Relaxed surfaces of WSb6O12 (R-3)

Miller indices refer to the conventional cell with roughly a = 10.3 Å, c = 8.9 Å. A slab's termination, or an adsorbate's site, needn't be the most stable one. Unless it was free, the lattice is the bulk crystal's, which may come from another functional.

A (11-20) slab (24 O, 12 Sb and 2 W atoms), relaxed in r2SCAN:
38
Lattice="6.9806 0 0 -2.874 8.3147 0 0 0 24.2588" pbc="T T F"
Sb 0.989 2.894 7.429
O 2.288 5.374 7.757
O 0.233 1.158 7.96
Sb 4.185 4.932 8.046
O 2.726 2.572 8.29
O -2.323 6.818 8.41
Sb 1.044 6.541 8.767
O 0.062 3.828 8.893
O 2.311 8.038 9.025
W 0.057 0.005 9.454
O 1.901 0.319 9.903
O 4.091 4.488 9.967
Sb 3.168 1.846 10.09
O -0.475 1.486 10.571
O 1.438 5.824 10.567
Sb -0.032 3.404 10.843
O 4.002 7.171 10.996
O 1.887 2.965 11.125
Sb 3.171 5.425 11.475
Sb -0.502 7.047 12.783
O 3.657 1.192 13.134
O -1.332 5.301 13.263
Sb 5.575 0.753 13.416
O 6.018 2.671 13.688
O 1.231 6.648 13.692
Sb 2.375 2.312 14.169
O -1.421 7.984 14.292
O 3.643 3.838 14.356
W 5.487 4.153 14.804
O 0.359 4.434 15.234
O 5.482 0.329 15.366
Sb 1.626 5.931 15.492
O 4.992 5.654 15.849
O 2.818 1.585 15.969
Sb -1.515 7.54 16.213
O 5.311 3 16.299
O 0.382 7.098 16.502
Sb 4.555 1.264 16.83

A (14-50) slab (60 O, 30 Sb and 5 W atoms), relaxed in r2SCAN:
95
Lattice="9.2735 0 0 -3.0912 16.5593 0 0 0 26.5988" pbc="T T F"
Sb 6.328 6.049 7.468
Sb 3.035 8.132 7.487
O 3.521 6.245 7.745
O 5.871 7.933 7.76
O -1.054 6.33 7.931
O 1.152 7.887 7.973
Sb 3.084 4.996 9.218
O 5.837 5.349 9.239
O 1.179 5.519 9.259
W 0.056 7.052 9.285
O 3.491 8.815 9.277
Sb 6.34 9.158 9.255
O -1.027 8.645 9.367
Sb 3.153 11.954 9.425
Sb -0.087 14.016 9.472
O 0.396 12.13 9.746
O 2.709 13.844 9.762
O 5.054 12.225 9.899
O -1.98 13.761 9.942
O -1.052 6.212 10.618
O 3.529 6.179 10.734
O 1.142 7.797 10.706
O 5.876 7.945 10.75
Sb 6.288 6.014 11.06
Sb 3.067 8.094 11.091
Sb -0.057 10.872 11.221
O 2.717 11.224 11.208
O -1.991 11.37 11.179
W 6.182 12.945 11.242
Sb 3.202 15.063 11.243
O 5.106 14.536 11.327
O 0.338 14.727 11.257
Sb 3.15 1.378 11.496
Sb -0.097 3.429 11.507
O 0.399 1.536 11.822
O 2.738 3.289 11.808
O 5.052 1.652 11.947
O 7.256 3.228 11.954
O 5.084 12.102 12.587
O 0.373 12.103 12.729
O -2.004 13.659 12.667
O 2.742 13.845 12.731
Sb 3.154 11.916 13.035
Sb -0.089 14.004 13.071
Sb 9.195 0.253 13.248
O 7.28 0.793 13.188
O 2.732 0.626 13.276
W 6.182 2.366 13.299
O 0.359 4.105 13.323
O 5.085 3.938 13.411
Sb 3.17 4.478 13.351
Sb 0.089 7.287 13.528
Sb 6.12 9.374 13.564
O 6.531 7.445 13.868
O 2.004 7.631 13.932
O -0.373 9.187 13.87
O 4.19 9.189 14.012
O 5.108 1.503 14.645
O 7.312 3.079 14.652
O 0.353 1.442 14.791
O 2.693 3.195 14.776
Sb 3.188 1.302 15.092
Sb -0.059 3.353 15.103
O -0.338 6.563 15.342
O 4.168 6.755 15.272
Sb 6.072 6.227 15.356
W 3.092 8.346 15.357
O 1.991 9.921 15.42
O 6.557 10.066 15.39
Sb 0.057 10.418 15.377
Sb 6.207 13.196 15.507
Sb 2.986 15.276 15.538
O 3.398 13.345 15.849
O -1.142 13.493 15.892
O 5.745 15.111 15.865
O 1.052 15.078 15.981
O 1.98 7.53 16.657
O 4.22 9.065 16.699
O 6.564 7.447 16.837
O -0.396 9.16 16.853
Sb 0.087 7.275 17.127
Sb 6.121 9.337 17.174
O 1.027 12.646 17.232
Sb 2.933 12.133 17.344
O 5.783 12.476 17.322
W -0.056 14.238 17.314
O -1.179 15.771 17.34
O 3.437 15.941 17.359
Sb 6.189 16.295 17.38
O -1.152 13.404 18.626
O 1.054 14.961 18.668
O 3.403 13.357 18.839
O 5.752 15.046 18.854
Sb 6.238 13.159 19.112
Sb 2.945 15.242 19.131

A (10-10) slab (48 O, 24 Sb and 4 W atoms), relaxed in r2SCAN:
76
Lattice="9.2735 0 0 0 10.8406 0 0 0 28.1099" pbc="T T F"
Sb 6.312 4.718 7.474
O 3.497 4.865 7.78
Sb 3.01 6.767 7.869
O 8.202 4.908 7.979
O 5.851 6.518 8.1
O 1.127 6.437 8.301
Sb 3.061 3.369 9
O 5.817 3.714 9.091
O 1.157 3.875 9.141
W 0.034 5.379 9.444
O 8.22 6.927 9.807
O 3.473 7.112 9.751
Sb 6.312 7.453 9.791
Sb 3.1 10.198 10.495
O 8.2 4.315 10.604
O 3.507 4.251 10.711
O 0.35 10.277 10.849
Sb 9.127 1.355 10.897
Sb 6.268 4.037 11.002
O 1.125 5.857 10.97
O 5.85 5.992 11.049
O 5.002 10.365 11.006
O 2.693 1.167 11.187
O 7.212 1.079 11.345
Sb 3.05 6.073 11.405
Sb 9.173 8.764 12.044
O 2.669 9.122 12.092
O 7.242 9.302 12.068
W 6.132 10.807 12.468
O 0.298 1.686 12.794
O 5.042 1.501 12.875
Sb 3.132 2.033 12.926
O 5.039 9.71 13.619
Sb 0.119 4.778 13.666
O 0.319 9.672 13.766
O 7.229 0.385 13.989
O 6.593 4.916 14.001
Sb 3.116 9.408 14.02
O 2.681 0.504 14.109
O 2.045 5.036 14.121
Sb 6.158 6.853 14.09
O 8.954 6.588 14.344
Sb 9.154 0.643 14.444
O 4.234 6.55 14.491
Sb 6.142 3.387 15.184
O 4.232 3.919 15.235
O 8.976 3.735 15.315
W 3.141 5.454 15.642
O 2.032 6.959 16.042
O 6.605 7.139 16.018
Sb 0.1 7.496 16.066
Sb 6.223 10.188 16.705
O 2.062 4.341 16.765
O 6.581 4.253 16.922
Sb 3.005 1.384 17.108
O 4.271 5.896 17.104
O 3.423 10.269 17.061
O 8.148 10.404 17.14
Sb 0.147 4.065 17.213
O 8.923 5.984 17.261
O 5.767 1.169 17.399
O 1.073 1.106 17.506
Sb 6.173 6.063 17.615
Sb 2.961 8.808 18.319
O 1.054 9.334 18.303
O 5.8 9.149 18.359
W 9.24 0.041 18.665
O 8.117 1.546 18.969
O 3.456 1.707 19.019
Sb 6.213 2.051 19.11
O 8.146 9.823 19.808
O 3.423 9.743 20.01
O 1.072 0.513 20.131
Sb 6.264 9.494 20.241
O 5.777 0.555 20.33
Sb 2.962 0.702 20.636

A (3-1-21) slab (48 O, 24 Sb and 4 W atoms), relaxed in r2SCAN:
76
Lattice="6.9806 0 0 2.6696 13.599 0 0 0 30.1363" pbc="T T F"
O 7.772 11.569 7.416
Sb 2.676 11.098 7.515
O 3.17 12.67 8.575
Sb 6.553 12.19 8.828
O 2.553 9.869 9.02
O 7.127 1.641 9.256
Sb 0.926 3.439 9.439
O 7.781 13.487 9.663
O 2.664 2.788 10.079
O 6.951 10.795 10.151
W 9.646 13.588 10.166
O 1.834 0.095 10.687
O 2.236 5.57 10.716
Sb 4.14 5.067 10.789
Sb 8.693 10.105 10.781
O 2.514 11.893 11.088
O 6.998 3.718 11.165
Sb 3.122 1.422 11.449
O 6.451 0.894 11.775
O 4.617 6.649 11.867
Sb 7.977 6.223 12.118
O 4.051 3.885 12.371
O 4.248 9.264 12.479
Sb 5.075 11.066 12.658
O 1.844 2.032 12.849
Sb 6.91 2.552 12.785
O 2.268 7.496 12.941
W 4.129 7.615 13.429
O 6.81 10.389 13.359
O 1.409 4.855 13.486
O 5.966 7.742 13.947
O 6.362 13.235 13.98
Sb 3.159 4.146 14.141
Sb 8.267 12.683 14.093
O 3.979 5.939 14.383
O 4.185 11.333 14.419
Sb 7.243 9.053 14.76
O 3.601 8.532 15.031
O 6.049 0.746 15.105
Sb 2.408 0.225 15.376
O 8.135 11.544 15.717
O 5.671 3.339 15.753
Sb 6.491 5.132 15.995
Sb 4.052 10.194 16.043
O 3.685 1.536 16.189
O 5.958 9.642 16.156
W 5.521 1.663 16.707
O 1.261 4.423 16.65
O 5.51 12.488 16.777
O 0.402 1.782 17.195
O 7.806 7.246 17.287
Sb 2.74 6.726 17.351
Sb 7.245 11.811 17.478
O 5.402 0.014 17.657
O 5.599 5.393 17.765
Sb 1.673 3.055 18.018
O 5.033 2.629 18.269
O 3.2 8.384 18.361
Sb 6.528 7.856 18.687
O 2.652 5.56 18.972
O 2.825 10.984 19.048
Sb 5.51 4.211 19.347
O 7.414 3.708 19.42
O 7.816 9.183 19.45
Sb 3.626 12.772 19.355
W 2.674 9.289 19.971
O 5.368 12.082 19.986
O 6.987 6.49 20.057
O 4.538 9.39 20.474
Sb 1.743 5.839 20.698
O 2.523 7.637 20.881
O 2.786 13.008 21.116
Sb 5.766 10.687 21.308
O 2.17 10.207 21.562
Sb 2.664 11.779 22.622
O 4.548 11.308 22.721
